Relaxed structures from a DFT study of MoO(CH3) adsorbed on Mo(110)

They can include metastable forms and reference structures, such as a clean host or a free molecule. Learned potentials proposed many of the starting structures, and made any amorphous part.

A slab (CH3Mo65O), relaxed in rev-vdW-DF2 with the first 32 atoms held:
70
Lattice="10.9074 0 0 -3.6358 10.2836 0 0 0 22.5" pbc="T T F"
Mo 0 0 6
Mo 2.727 0 6
Mo 5.454 0 6
Mo 8.181 0 6
Mo -0.909 2.571 6
Mo 1.818 2.571 6
Mo 4.545 2.571 6
Mo 7.272 2.571 6
Mo -1.818 5.142 6
Mo 0.909 5.142 6
Mo 3.636 5.142 6
Mo 6.363 5.142 6
Mo -2.727 7.713 6
Mo 0 7.713 6
Mo 2.727 7.713 6
Mo 5.454 7.713 6
Mo 0.909 1.285 8.226
Mo 3.636 1.285 8.226
Mo 6.363 1.285 8.226
Mo 9.089 1.285 8.226
Mo 0 3.856 8.226
Mo 2.727 3.856 8.226
Mo 5.454 3.856 8.226
Mo 8.181 3.856 8.226
Mo -0.909 6.427 8.226
Mo 1.818 6.427 8.226
Mo 4.545 6.427 8.226
Mo 7.272 6.427 8.226
Mo -1.818 8.998 8.226
Mo 0.909 8.998 8.226
Mo 3.636 8.998 8.226
Mo 6.363 8.998 8.226
Mo 9.99 2.529 10.429
Mo 2.749 7.731 10.437
Mo 1.807 2.564 10.486
Mo 4.547 2.573 10.458
Mo 7.266 2.573 10.463
Mo 3.642 5.143 10.468
Mo 6.364 5.149 10.456
Mo 9.077 5.141 10.453
Mo 0.901 5.152 10.461
Mo -2.716 7.705 10.472
Mo 0.008 7.71 10.48
Mo 5.463 7.713 10.463
Mo -3.623 10.27 10.453
Mo -0.919 10.282 10.472
Mo 1.816 10.28 10.458
Mo 4.547 10.281 10.467
Mo 3.735 1.236 12.598
Mo 6.374 1.279 12.613
Mo 9.096 1.275 12.564
Mo -0.101 3.87 12.576
Mo 5.421 3.852 12.625
Mo 8.142 3.86 12.595
Mo 1.817 6.405 12.649
Mo 4.558 6.4 12.615
Mo 7.272 6.431 12.599
Mo 0.927 8.994 12.609
Mo 3.631 8.965 12.58
Mo 6.387 9.02 12.603
Mo -1.831 9.082 12.603
Mo 0.966 1.339 12.707
Mo 2.816 3.773 12.696
Mo -0.936 6.468 12.786
O 1.29 3.103 13.975
Mo 0.725 5.128 14.459
H -1.49 7.176 14.695
C -0.702 6.546 15.251
H -0.161 7.316 15.826
H -1.322 5.934 15.933

A slab (CH3Mo65O), relaxed in rev-vdW-DF2 with the first 32 atoms held:
70
Lattice="10.9074 0 0 -3.6358 10.2836 0 0 0 22.5" pbc="T T F"
Mo 0 0 6
Mo 2.727 0 6
Mo 5.454 0 6
Mo 8.181 0 6
Mo -0.909 2.571 6
Mo 1.818 2.571 6
Mo 4.545 2.571 6
Mo 7.272 2.571 6
Mo -1.818 5.142 6
Mo 0.909 5.142 6
Mo 3.636 5.142 6
Mo 6.363 5.142 6
Mo -2.727 7.713 6
Mo 0 7.713 6
Mo 2.727 7.713 6
Mo 5.454 7.713 6
Mo 0.909 1.285 8.226
Mo 3.636 1.285 8.226
Mo 6.363 1.285 8.226
Mo 9.089 1.285 8.226
Mo 0 3.856 8.226
Mo 2.727 3.856 8.226
Mo 5.454 3.856 8.226
Mo 8.181 3.856 8.226
Mo -0.909 6.427 8.226
Mo 1.818 6.427 8.226
Mo 4.545 6.427 8.226
Mo 7.272 6.427 8.226
Mo -1.818 8.998 8.226
Mo 0.909 8.998 8.226
Mo 3.636 8.998 8.226
Mo 6.363 8.998 8.226
Mo 7.261 2.535 10.437
Mo 0.942 5.178 10.407
Mo 4.538 10.257 10.442
Mo 2.713 0.011 10.468
Mo 10.901 0.011 10.498
Mo 1.816 2.578 10.473
Mo 4.539 2.572 10.461
Mo 9.983 2.559 10.463
Mo -1.81 5.144 10.458
Mo 3.65 5.143 10.454
Mo 6.374 5.136 10.469
Mo -0.004 7.723 10.466
Mo 2.738 7.72 10.468
Mo 5.479 7.705 10.489
Mo 8.179 7.71 10.457
Mo 1.806 10.281 10.466
Mo 3.588 1.286 12.62
Mo 6.364 1.273 12.59
Mo 2.755 3.845 12.619
Mo 5.404 3.842 12.595
Mo 0.046 3.941 12.584
Mo 1.847 6.417 12.574
Mo 4.541 6.423 12.605
Mo -0.892 6.484 12.57
Mo 6.392 8.934 12.606
Mo -1.816 8.999 12.614
Mo 0.911 9.001 12.603
Mo 3.623 9.012 12.589
Mo 9.028 1.321 12.663
Mo 8.114 3.898 12.683
Mo 7.27 6.404 12.695
Mo 0.926 1.242 12.764
O 10.45 1.144 14.254
Mo 9.796 3.015 14.449
C 8.062 4.783 14.762
H 7.961 5.9 14.876
H 7.266 4.355 15.39
H 9.042 4.705 15.37

A slab (CH3Mo65O), relaxed in rev-vdW-DF2 with the first 32 atoms held:
70
Lattice="10.9074 0 0 -3.6358 10.2836 0 0 0 22.5" pbc="T T F"
Mo 0 0 6
Mo 2.727 0 6
Mo 5.454 0 6
Mo 8.181 0 6
Mo -0.909 2.571 6
Mo 1.818 2.571 6
Mo 4.545 2.571 6
Mo 7.272 2.571 6
Mo -1.818 5.142 6
Mo 0.909 5.142 6
Mo 3.636 5.142 6
Mo 6.363 5.142 6
Mo -2.727 7.713 6
Mo 0 7.713 6
Mo 2.727 7.713 6
Mo 5.454 7.713 6
Mo 0.909 1.285 8.226
Mo 3.636 1.285 8.226
Mo 6.363 1.285 8.226
Mo 9.089 1.285 8.226
Mo 0 3.856 8.226
Mo 2.727 3.856 8.226
Mo 5.454 3.856 8.226
Mo 8.181 3.856 8.226
Mo -0.909 6.427 8.226
Mo 1.818 6.427 8.226
Mo 4.545 6.427 8.226
Mo 7.272 6.427 8.226
Mo -1.818 8.998 8.226
Mo 0.909 8.998 8.226
Mo 3.636 8.998 8.226
Mo 6.363 8.998 8.226
Mo 7.241 2.548 10.434
Mo -2.693 7.749 10.423
Mo 0.007 7.73 10.446
Mo -0.003 0.012 10.454
Mo 2.733 0.018 10.473
Mo -0.899 2.574 10.459
Mo 1.816 2.579 10.464
Mo 4.528 2.564 10.46
Mo 3.647 5.137 10.493
Mo 6.357 5.113 10.48
Mo -1.817 5.17 10.466
Mo 0.89 5.152 10.482
Mo 2.728 7.705 10.464
Mo 5.45 7.719 10.457
Mo 1.817 10.276 10.47
Mo 4.541 10.274 10.45
Mo 9.101 1.224 12.604
Mo 0.9 1.31 12.614
Mo 3.652 1.319 12.595
Mo 6.364 1.304 12.584
Mo 8.218 3.74 12.618
Mo 2.687 3.868 12.596
Mo 1.776 6.426 12.609
Mo 7.24 6.557 12.575
Mo -1.819 8.985 12.569
Mo 0.882 8.958 12.599
Mo 3.633 8.964 12.617
Mo 6.319 9.057 12.62
Mo 0.033 3.794 12.674
Mo -0.948 6.388 12.724
Mo 4.462 6.434 12.684
Mo 5.579 3.926 12.784
O -1.386 4.788 13.995
Mo 7.437 5.154 14.448
C 5.039 5.1 14.674
H 4.317 5.981 14.744
H 4.49 4.311 15.218
H 5.795 5.48 15.469

A slab (CH3Mo65O), relaxed in rev-vdW-DF2 with the first 32 atoms held:
70
Lattice="10.9074 0 0 -3.6358 10.2836 0 0 0 22.5" pbc="T T F"
Mo 0 0 6
Mo 2.727 0 6
Mo 5.454 0 6
Mo 8.181 0 6
Mo -0.909 2.571 6
Mo 1.818 2.571 6
Mo 4.545 2.571 6
Mo 7.272 2.571 6
Mo -1.818 5.142 6
Mo 0.909 5.142 6
Mo 3.636 5.142 6
Mo 6.363 5.142 6
Mo -2.727 7.713 6
Mo 0 7.713 6
Mo 2.727 7.713 6
Mo 5.454 7.713 6
Mo 0.909 1.285 8.226
Mo 3.636 1.285 8.226
Mo 6.363 1.285 8.226
Mo 9.089 1.285 8.226
Mo 0 3.856 8.226
Mo 2.727 3.856 8.226
Mo 5.454 3.856 8.226
Mo 8.181 3.856 8.226
Mo -0.909 6.427 8.226
Mo 1.818 6.427 8.226
Mo 4.545 6.427 8.226
Mo 7.272 6.427 8.226
Mo -1.818 8.998 8.226
Mo 0.909 8.998 8.226
Mo 3.636 8.998 8.226
Mo 6.363 8.998 8.226
Mo 0.918 5.184 10.429
Mo 4.522 10.266 10.437
Mo 2.716 0.008 10.472
Mo 5.445 0 10.463
Mo 10.899 0.002 10.48
Mo -0.901 2.561 10.461
Mo 1.83 2.572 10.453
Mo 4.543 2.564 10.457
Mo 7.265 2.57 10.468
Mo -1.807 5.149 10.486
Mo 3.641 5.139 10.463
Mo 6.36 5.14 10.459
Mo -2.717 7.715 10.472
Mo -0.013 7.727 10.453
Mo 2.725 7.716 10.467
Mo 5.455 7.717 10.457
Mo 3.635 1.282 12.6
Mo 6.35 1.313 12.615
Mo 9.09 1.308 12.649
Mo 0.102 3.843 12.576
Mo 2.766 3.853 12.595
Mo 5.486 3.86 12.626
Mo 1.811 6.438 12.564
Mo 4.533 6.434 12.613
Mo 7.172 6.476 12.598
Mo -1.805 8.914 12.604
Mo 0.884 8.976 12.603
Mo 3.64 9.031 12.58
Mo 6.344 9.002 12.609
Mo 8.092 3.94 12.696
Mo -0.966 6.375 12.708
Mo 0.934 1.245 12.785
O -1.289 4.612 13.975
Mo -0.726 2.586 14.459
H 1.478 0.532 14.694
C 0.696 1.167 15.253
H 0.151 0.398 15.825
H 1.317 1.775 15.937

A slab (CH3Mo65O), relaxed in rev-vdW-DF2 with the first 32 atoms held:
70
Lattice="10.9074 0 0 -3.6358 10.2836 0 0 0 22.5" pbc="T T F"
Mo 0 0 6
Mo 2.727 0 6
Mo 5.454 0 6
Mo 8.181 0 6
Mo -0.909 2.571 6
Mo 1.818 2.571 6
Mo 4.545 2.571 6
Mo 7.272 2.571 6
Mo -1.818 5.142 6
Mo 0.909 5.142 6
Mo 3.636 5.142 6
Mo 6.363 5.142 6
Mo -2.727 7.713 6
Mo 0 7.713 6
Mo 2.727 7.713 6
Mo 5.454 7.713 6
Mo 0.909 1.285 8.226
Mo 3.636 1.285 8.226
Mo 6.363 1.285 8.226
Mo 9.089 1.285 8.226
Mo 0 3.856 8.226
Mo 2.727 3.856 8.226
Mo 5.454 3.856 8.226
Mo 8.181 3.856 8.226
Mo -0.909 6.427 8.226
Mo 1.818 6.427 8.226
Mo 4.545 6.427 8.226
Mo 7.272 6.427 8.226
Mo -1.818 8.998 8.226
Mo 0.909 8.998 8.226
Mo 3.636 8.998 8.226
Mo 6.363 8.998 8.226
Mo 8.18 0.016 10.446
Mo 1.806 2.535 10.429
Mo 0.895 5.13 10.444
Mo 5.47 7.738 10.443
Mo -0.898 10.267 10.447
Mo 5.453 -0.001 10.469
Mo 4.531 2.565 10.48
Mo 7.266 2.58 10.464
Mo 9.99 2.573 10.463
Mo -1.818 5.146 10.456
Mo 3.635 5.149 10.472
Mo 6.365 5.157 10.462
Mo -2.716 7.714 10.468
Mo 0.014 7.702 10.476
Mo 2.739 7.706 10.475
Mo -3.632 10.28 10.467
Mo 6.453 1.206 12.6
Mo 0.908 1.283 12.559
Mo 9.096 1.282 12.61
Mo 8.142 3.848 12.613
Mo -0.022 3.871 12.606
Mo 2.611 3.85 12.605
Mo -0.867 6.437 12.606
Mo 7.293 6.415 12.618
Mo -1.8 9.011 12.619
Mo 3.64 8.99 12.642
Mo 6.384 8.981 12.579
Mo 0.848 9.09 12.594
Mo 3.687 1.314 12.699
Mo 5.496 3.822 12.7
Mo 1.856 6.419 12.727
Mo 4.594 6.452 12.689
O 3.989 2.988 13.995
Mo 3.757 5.006 14.461
C 3.194 7.304 14.46
H 2.064 7.345 14.63
H 3.516 8.333 14.799
H 3.609 6.743 15.4
